Relaxed point defects in Ba2SnTe3 (P-3m1)

Each is one defect in a periodic cell, named by the atoms that it adds and removes. Nearby atoms may have rearranged, and its site needn't be the most stable one. Unless it was free, the lattice is the bulk crystal's, which may come from another functional.

One Sn vacancy (Ba24Sn11Te36, net moment 1.9 μB), relaxed in r2SCAN+rVV10:
71
Lattice="0 0 11.817 14.4248 8.3281 11.817 -14.4248 8.3281 11.817" pbc="T T T"
Ba -2.358 1.362 3.754
Ba 2.358 1.362 3.754
Te 0 0 5.909
Te -2.378 4.118 5.909
Te 2.378 4.118 5.909
Te -7.212 4.164 5.909
Te 7.212 4.164 5.909
Ba -4.835 2.792 7.987
Ba 4.835 2.792 7.987
Ba 0 2.723 8.064
Te -2.521 1.456 10.128
Te 2.521 1.456 10.128
Te 0 5.53 10.103
Te -9.636 5.563 10.103
Te -4.846 5.59 10.086
Te 4.846 5.59 10.086
Te 9.636 5.563 10.103
Sn -2.358 4.084 11.817
Sn 2.358 4.084 11.817
Sn -7.212 4.164 11.817
Sn 7.212 4.164 11.817
Sn -9.709 8.328 11.817
Sn -4.808 8.328 11.817
Sn 0 8.328 11.817
Sn 4.808 8.328 11.817
Sn 9.709 8.328 11.817
Te -4.789 2.765 13.531
Te 4.789 2.765 13.531
Te 0 2.911 13.506
Te -11.903 6.872 13.506
Te -7.16 6.926 13.548
Te 7.16 6.926 13.548
Te 11.903 6.872 13.506
Te -2.418 6.992 13.548
Te 2.418 6.992 13.548
Ba -9.589 5.536 15.647
Ba 9.589 5.536 15.647
Ba 0 5.583 15.647
Ba -4.777 5.54 15.652
Ba 4.777 5.54 15.652
Ba -7.239 9.695 15.652
Ba -2.409 9.75 15.652
Ba 2.409 9.75 15.652
Ba 7.239 9.695 15.652
Te -9.67 8.328 17.726
Te -4.808 8.328 17.726
Te 0 8.328 17.726
Te 4.808 8.328 17.726
Te 9.67 8.328 17.726
Ba -2.409 6.907 19.799
Ba 2.409 6.907 19.799
Ba -7.239 6.961 19.799
Ba 7.239 6.961 19.799
Ba -4.777 11.117 19.799
Ba 0 11.073 19.804
Ba 4.777 11.117 19.799
Ba -12.066 6.967 19.881
Ba 12.066 6.967 19.881
Te -7.16 9.73 21.904
Te -2.418 9.664 21.904
Te 2.418 9.664 21.904
Te 7.16 9.73 21.904
Te 0 13.745 21.945
Sn -2.358 12.572 23.634
Sn 2.358 12.572 23.634
Te 0 11.126 25.348
Te -4.846 11.066 25.365
Te 4.846 11.066 25.365
Ba 0 13.933 27.388
Te -2.378 12.538 29.543
Te 2.378 12.538 29.543
